Relaxed structures: P4/nmm CaHBr(001) on Fm-3m K2Pt(110)

8 cells of CaHBr(001) on 3 of K2Pt(110), with [100] along [001]; the film is strained by +3.5% and −2.4% in the plane and −1.0% along its normal. The learned potential PET-MAD placed the film on the substrate, for up to three pairs of terminations. DFT then relaxed up to 6 Å on each side of the interface, with the rest of the substrate held and the rest of the film rigid, and the same atoms of each slab alone.

The interface (48 Br, 48 Ca, 48 H, 54 K and 27 Pt atoms), relaxed in r2SCAN+rVV10:
225
Lattice="0 7.4952 0 -15.8998 0 0 0 0 60.48" pbc="T T F"
K -13.248 1.771 7.741
K -7.948 1.771 7.741
K -2.648 1.771 7.741
K -13.249 5.721 7.745
K -7.949 5.721 7.745
K -2.649 5.721 7.745
Pt -10.606 7.491 7.899
Pt -5.306 7.491 7.899
Pt -0.006 7.491 7.899
Pt -13.255 3.746 10.321
Pt -7.955 3.746 10.321
Pt -2.655 3.746 10.321
K -10.602 1.88 10.421
K -5.302 1.88 10.421
K -0.002 1.88 10.421
K -10.599 5.613 10.425
K -5.3 5.613 10.425
K 0 5.613 10.425
Pt -10.6 0 13.033
Pt -5.3 0 13.033
Pt 0 0 13.033
K -13.25 1.874 13.033
K -7.95 1.874 13.033
K -2.65 1.874 13.033
K -13.25 5.621 13.033
K -7.95 5.621 13.033
K -2.65 5.621 13.033
K -10.6 1.874 15.682
K -5.3 1.874 15.682
K 0 1.874 15.682
Pt -13.25 3.748 15.682
Pt -7.95 3.748 15.682
Pt -2.65 3.748 15.682
K -10.6 5.621 15.682
K -5.3 5.621 15.682
K 0 5.621 15.682
Pt -10.6 0 18.332
Pt -5.3 0 18.332
Pt 0 0 18.332
K -13.25 1.874 18.332
K -7.95 1.874 18.332
K -2.65 1.874 18.332
K -13.25 5.621 18.332
K -7.95 5.621 18.332
K -2.65 5.621 18.332
K -10.6 1.874 20.982
K -5.3 1.874 20.982
K 0 1.874 20.982
Pt -13.25 3.748 20.982
Pt -7.95 3.748 20.982
Pt -2.65 3.748 20.982
K -10.6 5.621 20.982
K -5.3 5.621 20.982
K 0 5.621 20.982
Pt -10.6 0 23.632
Pt -5.3 0 23.632
Pt 0 0 23.632
K -13.25 1.874 23.632
K -7.95 1.874 23.632
K -2.65 1.874 23.632
K -13.25 5.621 23.632
K -7.95 5.621 23.632
K -2.65 5.621 23.632
K -15.894 1.855 26.296
K -10.603 1.873 26.269
K -5.297 1.879 26.269
Pt -13.262 3.746 26.319
Pt -2.627 3.746 26.343
K -15.895 5.636 26.294
K -10.603 5.621 26.269
K -5.295 5.614 26.268
Pt -7.955 3.747 26.366
Pt -5.271 7.494 28.843
K -13.25 1.784 28.884
K -2.629 1.784 28.91
K -13.25 5.703 28.885
K -7.96 5.7 28.945
K -2.63 5.703 28.912
Pt -10.64 7.494 28.86
K -7.959 1.796 28.951
Pt -15.873 7.491 28.967
Br -13.586 3.74 31.759
Br -9.571 3.739 31.819
Br -1.776 3.739 31.767
Br -5.716 3.739 31.855
Br -13.551 7.487 31.89
Br -1.838 7.487 31.914
Br -9.531 7.487 31.979
Br -5.73 7.486 32.028
Ca -15.633 1.847 33.103
Ca -15.633 5.631 33.104
Ca -11.578 1.853 33.192
Ca -11.578 5.626 33.193
Ca -7.643 1.859 33.341
Ca -3.746 1.856 33.268
Ca -7.643 5.62 33.341
Ca -3.746 5.622 33.269
H -13.627 1.879 34.433
H -15.616 3.739 34.391
H -13.627 5.599 34.433
H -15.62 7.487 34.425
H -9.656 1.89 34.523
H -1.694 1.882 34.459
H -11.629 3.739 34.454
H -3.691 3.739 34.509
H -9.656 5.589 34.523
H -1.694 5.596 34.459
H -11.62 7.487 34.492
H -3.699 7.487 34.55
H -5.672 1.895 34.558
H -7.663 3.739 34.563
H -5.672 5.583 34.559
H -7.662 7.487 34.602
Ca -13.632 3.739 35.744
Ca -13.629 7.487 35.727
Ca -9.66 3.739 35.835
Ca -1.688 3.739 35.773
Ca -9.656 7.487 35.799
Ca -5.671 7.487 35.814
Ca -1.693 7.487 35.751
Ca -5.67 3.739 35.864
Br -15.612 1.865 37.071
Br -11.637 1.865 37.071
Br -7.662 1.865 37.071
Br -3.687 1.865 37.071
Br -15.612 5.613 37.071
Br -11.637 5.613 37.071
Br -7.662 5.613 37.071
Br -3.687 5.613 37.071
Br -13.623 3.742 39.706
Br -9.648 3.742 39.706
Br -5.673 3.742 39.706
Br -1.698 3.742 39.706
Br -13.623 7.489 39.706
Br -9.648 7.489 39.706
Br -5.673 7.489 39.706
Br -1.698 7.489 39.706
Ca -15.611 1.868 41.002
Ca -11.636 1.868 41.002
Ca -7.661 1.868 41.002
Ca -3.686 1.868 41.002
Ca -15.611 5.616 41.002
Ca -11.636 5.616 41.002
Ca -7.661 5.616 41.002
Ca -3.686 5.616 41.002
H -13.621 1.864 42.283
H -9.646 1.864 42.283
H -5.671 1.864 42.283
H -1.696 1.864 42.283
H -15.614 3.744 42.293
H -11.639 3.744 42.293
H -7.665 3.744 42.293
H -3.689 3.744 42.293
H -13.621 5.612 42.283
H -9.646 5.612 42.283
H -5.671 5.612 42.283
H -1.696 5.612 42.283
H -15.614 7.491 42.293
H -11.639 7.491 42.293
H -7.665 7.491 42.293
H -3.689 7.491 42.293
Ca -13.625 3.739 43.574
Ca -9.65 3.739 43.574
Ca -5.675 3.739 43.574
Ca -1.7 3.739 43.574
Ca -13.625 7.487 43.574
Ca -9.65 7.487 43.574
Ca -5.675 7.487 43.574
Ca -1.7 7.487 43.574
Br -15.612 1.865 44.87
Br -11.637 1.865 44.87
Br -7.662 1.865 44.87
Br -3.687 1.865 44.87
Br -15.612 5.613 44.87
Br -11.637 5.613 44.87
Br -7.662 5.613 44.87
Br -3.687 5.613 44.87
Br -13.623 3.742 47.505
Br -9.648 3.742 47.505
Br -5.673 3.742 47.505
Br -1.698 3.742 47.505
Br -13.623 7.489 47.505
Br -9.648 7.489 47.505
Br -5.673 7.489 47.505
Br -1.698 7.489 47.505
Ca -15.618 1.87 48.79
Ca -11.643 1.87 48.79
Ca -7.668 1.87 48.79
Ca -3.693 1.87 48.79
Ca -15.618 5.618 48.79
Ca -11.643 5.618 48.79
Ca -7.668 5.618 48.79
Ca -3.693 5.618 48.79
H -13.626 1.867 50.077
H -9.651 1.867 50.077
H -5.676 1.867 50.077
H -1.702 1.867 50.077
H -15.615 3.746 50.083
H -11.64 3.746 50.083
H -7.665 3.746 50.083
H -3.69 3.746 50.083
H -13.626 5.614 50.077
H -9.651 5.614 50.077
H -5.676 5.614 50.077
H -1.702 5.614 50.077
H -15.615 7.494 50.083
H -11.64 7.494 50.083
H -7.665 7.494 50.083
H -3.69 7.494 50.083
Ca -13.626 3.744 51.362
Ca -9.651 3.744 51.362
Ca -5.676 3.744 51.362
Ca -1.701 3.744 51.362
Ca -13.626 7.491 51.362
Ca -9.651 7.491 51.362
Ca -5.676 7.491 51.362
Ca -1.701 7.491 51.362
Br -15.614 1.871 52.705
Br -11.639 1.871 52.705
Br -7.664 1.871 52.705
Br -3.689 1.871 52.705
Br -15.614 5.619 52.705
Br -11.639 5.619 52.705
Br -7.664 5.619 52.705
Br -3.689 5.619 52.705

The strained slab of P4/nmm CaHBr(001) alone (48 Br, 48 Ca and 48 H atoms), relaxed in r2SCAN+rVV10:
144
Lattice="0 7.4952 0 -15.8998 0 0 0 0 34.56" pbc="T T F"
Br -13.622 3.74 6.862
Br -9.648 3.741 6.862
Br -5.673 3.74 6.864
Br -1.698 3.74 6.862
Br -13.622 7.487 6.863
Br -9.646 7.488 6.863
Br -5.672 7.487 6.865
Br -1.697 7.487 6.862
Ca -15.61 1.866 8.2
Ca -11.634 1.866 8.201
Ca -7.66 1.866 8.206
Ca -3.684 1.866 8.204
Ca -15.61 5.613 8.201
Ca -11.633 5.613 8.202
Ca -7.659 5.613 8.205
Ca -3.685 5.613 8.204
H -13.623 1.866 9.483
H -9.648 1.866 9.485
H -5.673 1.867 9.485
H -1.698 1.866 9.485
H -15.608 3.737 9.49
H -11.635 3.738 9.49
H -7.659 3.738 9.492
H -3.684 3.737 9.492
H -13.623 5.613 9.484
H -9.649 5.613 9.484
H -5.673 5.612 9.485
H -1.698 5.613 9.484
H -15.608 7.485 9.491
H -11.634 7.485 9.491
H -7.659 7.485 9.493
H -3.684 7.485 9.492
Ca -13.622 3.738 10.776
Ca -9.648 3.738 10.78
Ca -5.672 3.738 10.781
Ca -1.696 3.738 10.78
Ca -13.622 7.486 10.775
Ca -9.648 7.486 10.778
Ca -5.671 7.486 10.776
Ca -1.695 7.486 10.777
Br -15.608 1.861 12.063
Br -11.633 1.861 12.063
Br -7.659 1.861 12.063
Br -3.684 1.861 12.063
Br -15.608 5.608 12.063
Br -11.633 5.608 12.063
Br -7.659 5.608 12.063
Br -3.684 5.608 12.063
Br -13.62 3.737 14.699
Br -9.644 3.737 14.699
Br -5.67 3.737 14.699
Br -1.695 3.737 14.699
Br -13.62 7.485 14.699
Br -9.644 7.485 14.699
Br -5.67 7.485 14.699
Br -1.695 7.485 14.699
Ca -15.607 1.863 15.995
Ca -11.632 1.863 15.995
Ca -7.657 1.863 15.995
Ca -3.682 1.863 15.995
Ca -15.607 5.611 15.995
Ca -11.632 5.611 15.995
Ca -7.657 5.611 15.995
Ca -3.682 5.611 15.995
H -13.617 1.86 17.276
H -9.643 1.86 17.276
H -5.668 1.86 17.276
H -1.693 1.86 17.276
H -15.61 3.739 17.286
H -11.636 3.739 17.286
H -7.661 3.739 17.286
H -3.686 3.739 17.286
H -13.617 5.607 17.276
H -9.643 5.607 17.276
H -5.668 5.607 17.276
H -1.693 5.607 17.276
H -15.61 7.487 17.286
H -11.636 7.487 17.286
H -7.661 7.487 17.286
H -3.686 7.487 17.286
Ca -13.621 3.735 18.567
Ca -9.646 3.735 18.567
Ca -5.671 3.735 18.567
Ca -1.696 3.735 18.567
Ca -13.621 7.482 18.567
Ca -9.646 7.482 18.567
Ca -5.671 7.482 18.567
Ca -1.696 7.482 18.567
Br -15.608 1.861 19.863
Br -11.633 1.861 19.863
Br -7.659 1.861 19.863
Br -3.684 1.861 19.863
Br -15.608 5.608 19.863
Br -11.633 5.608 19.863
Br -7.659 5.608 19.863
Br -3.684 5.608 19.863
Br -13.62 3.737 22.498
Br -9.644 3.737 22.498
Br -5.67 3.737 22.498
Br -1.695 3.737 22.498
Br -13.62 7.485 22.498
Br -9.644 7.485 22.498
Br -5.67 7.485 22.498
Br -1.695 7.485 22.498
Ca -15.614 1.865 23.783
Ca -11.639 1.865 23.783
Ca -7.664 1.865 23.783
Ca -3.689 1.865 23.783
Ca -15.614 5.613 23.783
Ca -11.639 5.613 23.783
Ca -7.664 5.613 23.783
Ca -3.689 5.613 23.783
H -13.622 1.862 25.07
H -9.647 1.862 25.07
H -5.673 1.862 25.07
H -1.698 1.862 25.07
H -15.611 3.742 25.076
H -11.636 3.742 25.076
H -7.661 3.742 25.076
H -3.686 3.742 25.076
H -13.622 5.61 25.07
H -9.647 5.61 25.07
H -5.673 5.61 25.07
H -1.698 5.61 25.07
H -15.611 7.489 25.076
H -11.636 7.489 25.076
H -7.661 7.489 25.076
H -3.686 7.489 25.076
Ca -13.622 3.739 26.355
Ca -9.647 3.739 26.355
Ca -5.672 3.739 26.355
Ca -1.697 3.739 26.355
Ca -13.622 7.487 26.355
Ca -9.647 7.487 26.355
Ca -5.672 7.487 26.355
Ca -1.697 7.487 26.355
Br -15.61 1.867 27.698
Br -11.635 1.867 27.698
Br -7.66 1.867 27.698
Br -3.685 1.867 27.698
Br -15.61 5.615 27.698
Br -11.635 5.615 27.698
Br -7.66 5.615 27.698
Br -3.685 5.615 27.698
